Relaxed structures: Nb6O

One point defect at a time was put into Nb6O: O vacancy; Nb vacancy (site 1 of 2); Nb vacancy (site 2 of 2). The perfect cell has 28 atoms. Its lattice was held, and the atoms relaxed.

Nb6O (C2/m), relaxed in r2SCAN:
{"group": "C2/m", "cell": {"a": 4.895, "b": 9.675, "c": 4.886, "beta": 96.07}, "sites": [["Nb", "4i", 0.2134, 0.5, 0.2835], ["Nb", "8j", 0.2414, 0.1654, 0.2433], ["O", "2a", 0, 0, 0]]}

Nb6O (C2/m), relaxed in PBEsol:
{"group": "C2/m", "cell": {"a": 4.847, "b": 9.592, "c": 4.852, "beta": 96.27}, "sites": [["Nb", "4i", 0.2135, 0.5, 0.2832], ["Nb", "8j", 0.2412, 0.1657, 0.2437], ["O", "2a", 0, 0, 0]]}

A neutral O vacancy in Nb6O (C2/m), 28-atom cell, relaxed in r2SCAN:
{"group": "C2/m", "cell": {"a": 11.383, "b": 9.675, "c": 9.79, "beta": 121.38}, "sites": [["Nb", "4i", 0.1199, 0, 0.9401], ["Nb", "4i", 0.1427, 0.5, 0.677], ["Nb", "4i", 0.1428, 0.5, 0.1751], ["Nb", "4i", 0.1436, 0, 0.4282], ["Nb", "8j", 0.1196, 0.1642, 0.6853], ["Nb", "8j", 0.1199, 0.3351, 0.4274], ["Nb", "8j", 0.1257, 0.3352, 0.933], ["Nb", "8j", 0.126, 0.1697, 0.1859], ["O", "2c", 0, 0, 0.5], ["O", "4i", 0.0008, 0.5, 0.7516]]}

A neutral O vacancy in Nb6O (C2/m), 28-atom cell, relaxed in PBEsol:
{"group": "C2/m", "cell": {"a": 11.311, "b": 9.592, "c": 9.693, "beta": 121.48}, "sites": [["Nb", "4i", 0.1201, 0, 0.9403], ["Nb", "4i", 0.1424, 0.5, 0.6772], ["Nb", "4i", 0.1429, 0.5, 0.1751], ["Nb", "4i", 0.1434, 0, 0.4283], ["Nb", "8j", 0.1198, 0.1645, 0.6856], ["Nb", "8j", 0.1201, 0.3348, 0.4274], ["Nb", "8j", 0.1259, 0.1698, 0.1856], ["Nb", "8j", 0.1261, 0.3351, 0.9332], ["O", "2c", 0, 0, 0.5], ["O", "4i", 0.0004, 0.5, 0.7516]]}

A neutral Nb vacancy (site 1 of 2) in Nb6O (C2/m), 28-atom cell, relaxed in r2SCAN:
27
Lattice="2.9541 -4.8377 -4.8651 -2.9541 -4.8377 4.8651 -6.8357 4.8377 -4.8455" pbc="T T T"
O -3.874 0 -9.659
Nb -3.008 -3.247 -6.057
Nb -5.375 -1.547 -6.037
Nb -5.375 1.547 -6.037
O -4.338 0 -4.887
Nb -0.903 -3.222 -3.673
Nb -3.345 -1.55 -3.725
Nb -3.345 1.55 -3.725
Nb -5.769 -3.251 -3.599
Nb -5.769 3.251 -3.599
Nb -3.475 -4.838 -3.48
Nb 1.369 -4.838 -3.503
Nb -5.95 0 -3.481
Nb -0.913 -4.838 -1.362
Nb -3.332 0 -1.38
Nb -8.244 0 -1.336
Nb -1.035 -8.075 -1.165
Nb -3.575 -6.418 -1.193
Nb -3.575 -3.257 -1.193
Nb -5.962 -1.591 -1.192
Nb -1.035 -1.6 -1.165
O -2.502 -4.838 -0.005
O -4.874 0 0.002
Nb -1.388 -6.443 1.175
Nb -1.388 -3.233 1.175
Nb -3.857 -1.615 1.192
Nb -3.961 -4.838 1.445

A neutral Nb vacancy (site 1 of 2) in Nb6O (C2/m), 28-atom cell, relaxed in PBEsol:
27
Lattice="2.9343 -4.796 -4.8347 -2.9343 -4.796 4.8347 -6.7589 4.796 -4.7963" pbc="T T T"
O -3.816 0 -9.583
Nb -2.963 -3.217 -6.01
Nb -5.311 -1.539 -5.988
Nb -5.311 1.539 -5.988
O -4.26 0 -4.867
Nb -3.307 -1.542 -3.685
Nb -3.307 1.542 -3.685
Nb -5.71 -3.218 -3.567
Nb -0.893 -3.192 -3.64
Nb -5.71 3.218 -3.567
Nb 1.36 -4.796 -3.48
Nb -5.866 0 -3.456
Nb -3.443 -4.796 -3.439
Nb -3.301 0 -1.357
Nb -0.902 -4.796 -1.349
Nb -8.157 0 -1.309
Nb -1.024 -8.001 -1.155
Nb -3.541 -6.368 -1.165
Nb -3.541 -3.224 -1.165
Nb -5.897 -1.579 -1.176
Nb -1.024 -1.591 -1.155
O -2.472 -4.796 0.004
O -4.836 0 0.019
Nb -1.372 -6.388 1.172
Nb -1.372 -3.204 1.172
Nb -3.827 -1.604 1.195
Nb -3.929 -4.796 1.441

A neutral Nb vacancy (site 2 of 2) in Nb6O (C2/m), 28-atom cell, relaxed in r2SCAN:
27
Lattice="2.9541 -4.8377 -4.8651 -2.9541 -4.8377 4.8651 -6.8357 4.8377 -4.8455" pbc="T T T"
Nb -2.843 0.062 -6.269
Nb -2.936 -3.228 -6.081
Nb -5.424 -1.608 -6.061
Nb -5.495 1.573 -5.984
O -4.388 -0.028 -4.862
Nb -0.881 -3.234 -3.682
Nb -3.32 1.611 -3.682
Nb -5.782 3.275 -3.69
Nb -3.38 -1.633 -3.643
Nb 1.451 -4.799 -3.484
Nb -3.531 -4.741 -3.475
Nb -5.942 0.009 -3.478
Nb -0.908 -4.898 -1.389
Nb -3.346 -0.008 -1.374
Nb -8.231 0.032 -1.322
Nb -3.494 -6.424 -1.206
Nb -5.967 -1.603 -1.199
Nb -1.074 -1.604 -1.189
Nb -1.018 -8.098 -1.144
Nb -3.482 -3.229 -1.107
O -2.435 -4.854 0.028
O -0.036 -0.07 -0.048
O -4.921 -0.027 0.013
Nb -1.4 -6.448 1.231
Nb -1.364 -3.25 1.207
Nb -3.829 -1.591 1.19
Nb -4.006 -4.84 1.384

A neutral Nb vacancy (site 2 of 2) in Nb6O (C2/m), 28-atom cell, relaxed in PBEsol:
27
Lattice="2.9343 -4.796 -4.8347 -2.9343 -4.796 4.8347 -6.7589 4.796 -4.7963" pbc="T T T"
Nb -2.802 0.064 -6.215
Nb -2.893 -3.198 -6.039
Nb -5.347 -1.595 -6.007
Nb -5.434 1.567 -5.929
O -4.329 -0.024 -4.82
Nb -0.867 -3.206 -3.653
Nb -3.335 -1.619 -3.62
Nb -3.286 1.599 -3.643
Nb -5.722 3.249 -3.648
Nb 1.439 -4.761 -3.464
Nb -3.486 -4.708 -3.442
Nb -5.874 0.007 -3.444
Nb -0.894 -4.853 -1.371
Nb -3.316 -0.013 -1.355
Nb -8.147 0.03 -1.295
Nb -3.456 -6.373 -1.192
Nb -5.909 -1.592 -1.176
Nb -1.062 -1.592 -1.183
Nb -1.002 -8.026 -1.132
Nb -3.444 -3.2 -1.097
O -2.41 -4.815 0.032
O -0.033 -0.063 -0.044
O -4.874 -0.029 0.025
Nb -1.395 -6.393 1.229
Nb -1.353 -3.218 1.201
Nb -3.798 -1.581 1.194
Nb -3.967 -4.797 1.38
